Relaxed structures: Pnma Sb2Se3(100) on P-4m2 AlGaAs2(100) [zincblende (110)]

1 cell of Sb2Se3(100) on 2 of AlGaAs2(100), with [010] along [010]; the film is strained by +0.1% and −2.5% in the plane and +1.6% along its normal. The learned potential PET-MAD placed the film on the substrate, for up to three pairs of terminations. DFT then relaxed up to 6 Å on each side of the interface, with the rest of the substrate held and the rest of the film rigid, and the same atoms of each slab alone.

The interface (12 Al, 24 As, 12 Ga, 16 Sb and 24 Se atoms), relaxed in r2SCAN+rVV10:
88
Lattice="3.9959 0 0 0 11.3438 0 0 0 61.44" pbc="T T F"
As 1.995 4.082 6.584
As 1.995 9.754 6.584
Ga 3.993 5.254 7.276
Ga 3.993 10.925 7.276
Al 1.998 2.847 8.715
Al 1.998 8.518 8.715
As 3.994 1.431 8.833
As 3.994 7.103 8.833
As 2.001 4.216 10.788
Ga 0.004 5.654 10.831
As 2.001 9.888 10.788
Ga 0.004 11.325 10.831
As 0 1.421 12.809
Al 1.998 2.836 12.809
As 0 7.093 12.809
Al 1.998 8.508 12.809
Ga 0 0 14.807
As 1.998 4.251 14.807
Ga 0 5.672 14.807
As 1.998 9.923 14.807
As 0 1.421 16.805
Al 1.998 2.836 16.805
As 0 7.093 16.805
Al 1.998 8.508 16.805
Ga 0 0 18.803
As 1.998 4.251 18.803
Ga 0 5.672 18.803
As 1.998 9.923 18.803
As 0 1.421 20.801
Al 1.998 2.836 20.801
As 0 7.093 20.801
Al 1.998 8.508 20.801
Ga 0 0 22.799
As 1.998 4.251 22.799
Ga 0 5.672 22.799
As 1.998 9.923 22.799
As 3.993 1.413 24.798
Al 1.995 2.833 24.779
As 3.994 7.076 24.823
Al 1.996 8.505 24.807
Ga 3.993 0.011 26.828
As 1.994 4.259 26.795
As 1.995 9.935 26.796
Ga 3.991 5.676 26.864
Al 1.996 2.407 28.341
Al 1.989 8.389 28.689
As 3.988 7.005 28.916
As 3.994 1.226 28.986
Se 1.982 9.637 30.898
Sb 3.979 7.993 31.805
Se 3.973 1.348 32.346
Se 1.977 6.044 33.221
Sb 1.975 0.523 33.89
Sb 3.974 4.151 34.233
Se 3.974 9.114 34.296
Se 1.976 2.653 35.519
Sb 1.972 7.452 35.467
Se 3.974 5.567 36.394
Se 1.979 11.08 37.413
Sb 3.979 1.503 38.209
Se 3.978 8.187 38.413
Se 1.984 3.424 39.348
Sb 1.981 9.538 39.615
Sb 3.981 5.682 40.315
Se 3.979 0.427 40.585
Se 1.985 7.004 41.534
Sb 1.984 2.362 41.734
Se 3.981 4.127 42.519
Se 1.984 9.794 43.502
Sb 3.981 8.031 44.307
Se 3.979 1.349 44.503
Se 1.979 6.108 45.447
Sb 1.98 0 45.701
Sb 3.977 3.856 46.422
Se 3.979 9.107 46.685
Se 1.977 2.521 47.626
Sb 1.978 7.176 47.825
Se 3.977 5.409 48.62
Se 1.979 11.08 49.603
Sb 3.972 1.542 50.434
Se 3.975 8.14 50.671
Se 1.987 3.434 51.573
Sb 1.976 9.596 51.802
Sb 3.979 5.895 52.724
Se 3.98 0.39 52.755
Sb 1.98 2.439 53.951
Se 1.981 7.133 53.98
Se 3.979 4.103 54.848

The strained slab of Pnma Sb2Se3(100) alone (16 Sb and 24 Se atoms), relaxed in r2SCAN+rVV10:
40
Lattice="3.9959 0 0 0 11.3438 0 0 0 38.4" pbc="T T F"
Se 1.973 9.817 7.404
Se 3.97 1.496 8.259
Sb 3.969 8.154 8.299
Sb 1.972 0.258 9.518
Se 1.973 6.124 9.483
Sb 3.971 3.964 10.434
Se 3.971 9.147 10.673
Se 1.974 2.512 11.554
Sb 1.971 7.25 11.815
Se 3.971 5.43 12.637
Se 1.982 11.114 13.583
Sb 3.981 1.538 14.379
Se 3.981 8.221 14.582
Se 1.986 3.458 15.518
Sb 1.984 9.572 15.784
Sb 3.984 5.716 16.484
Se 3.981 0.462 16.754
Se 1.987 7.038 17.703
Sb 1.987 2.396 17.903
Se 3.983 4.161 18.688
Se 1.986 9.829 19.672
Sb 3.983 8.066 20.476
Se 3.982 1.384 20.672
Se 1.981 6.143 21.616
Sb 1.982 0.035 21.87
Sb 3.979 3.89 22.591
Se 3.982 9.142 22.855
Se 1.98 2.555 23.795
Sb 1.98 7.211 23.995
Se 3.979 5.444 24.79
Se 1.982 11.114 25.772
Sb 3.975 1.576 26.604
Se 3.977 8.174 26.84
Se 1.989 3.468 27.743
Sb 1.979 9.63 27.971
Se 3.982 0.424 28.924
Sb 3.982 5.93 28.893
Sb 1.982 2.473 30.12
Se 1.983 7.167 30.15
Se 3.982 4.137 31.018

The interface (12 Al, 24 As, 12 Ga, 16 Sb and 24 Se atoms), relaxed in r2SCAN+rVV10:
88
Lattice="3.9959 0 0 0 11.3438 0 0 0 61.44" pbc="T T F"
As 3.987 1.241 6.579
As 3.987 6.913 6.579
Al 1.989 2.427 7.236
Al 1.989 8.099 7.236
Ga 0 0.022 8.727
Ga 0 5.694 8.727
As 1.997 4.26 8.819
As 1.997 9.932 8.819
As 3.993 1.405 10.793
Al 1.996 2.828 10.819
As 3.993 7.076 10.793
Al 1.996 8.499 10.819
Ga 0 0 12.804
As 1.998 4.251 12.804
Ga 0 5.672 12.804
As 1.998 9.923 12.804
As 0 1.421 14.802
Al 1.998 2.836 14.802
As 0 7.093 14.802
Al 1.998 8.508 14.802
Ga 0 0 16.8
As 1.998 4.251 16.8
Ga 0 5.672 16.8
As 1.998 9.923 16.8
As 0 1.421 18.798
Al 1.998 2.836 18.798
As 0 7.093 18.798
Al 1.998 8.508 18.798
Ga 0 0 20.796
As 1.998 4.251 20.796
Ga 0 5.672 20.796
As 1.998 9.923 20.796
As 0 1.421 22.794
Al 1.998 2.836 22.794
As 0 7.093 22.794
Al 1.998 8.508 22.794
As 2.002 4.231 24.807
Ga 0.005 5.654 24.758
As 2.001 9.912 24.818
Ga 0.003 11.341 24.794
As 0.005 1.422 26.794
Al 2.003 2.837 26.847
As 0.006 7.106 26.759
Al 2.005 8.511 26.852
Ga 0.004 5.259 28.294
Ga 0.013 11.157 28.626
As 2.01 9.782 28.94
As 2.002 4.091 28.973
Se 0.026 1.117 30.916
Sb 2.025 10.839 31.817
Se 2.033 4.14 32.349
Se 0.031 8.824 33.227
Sb 0.035 3.3 33.883
Sb 2.033 6.931 34.228
Se 2.029 0.563 34.317
Se 0.035 5.429 35.519
Sb 0.018 10.218 35.471
Se 2.03 8.34 36.398
Se 0.074 2.521 37.413
Sb 2.074 4.288 38.209
Se 2.073 10.971 38.413
Se 0.079 6.208 39.348
Sb 0.076 0.978 39.615
Sb 2.076 8.466 40.315
Se 2.073 3.212 40.585
Se 0.08 9.788 41.534
Sb 0.079 5.146 41.734
Se 2.075 6.911 42.519
Se 0.079 1.235 43.502
Sb 2.075 10.816 44.306
Se 2.074 4.134 44.503
Se 0.074 8.893 45.447
Sb 0.075 2.785 45.701
Sb 2.071 6.64 46.422
Se 2.074 0.548 46.685
Se 0.072 5.305 47.626
Sb 0.072 9.961 47.825
Se 2.072 8.194 48.62
Se 0.074 2.521 49.602
Sb 2.067 4.326 50.434
Se 2.07 10.924 50.67
Se 0.082 6.218 51.573
Sb 0.071 1.036 51.802
Sb 2.074 8.679 52.724
Se 2.075 3.174 52.755
Sb 0.075 5.223 53.951
Se 0.075 9.917 53.98
Se 2.074 6.887 54.848
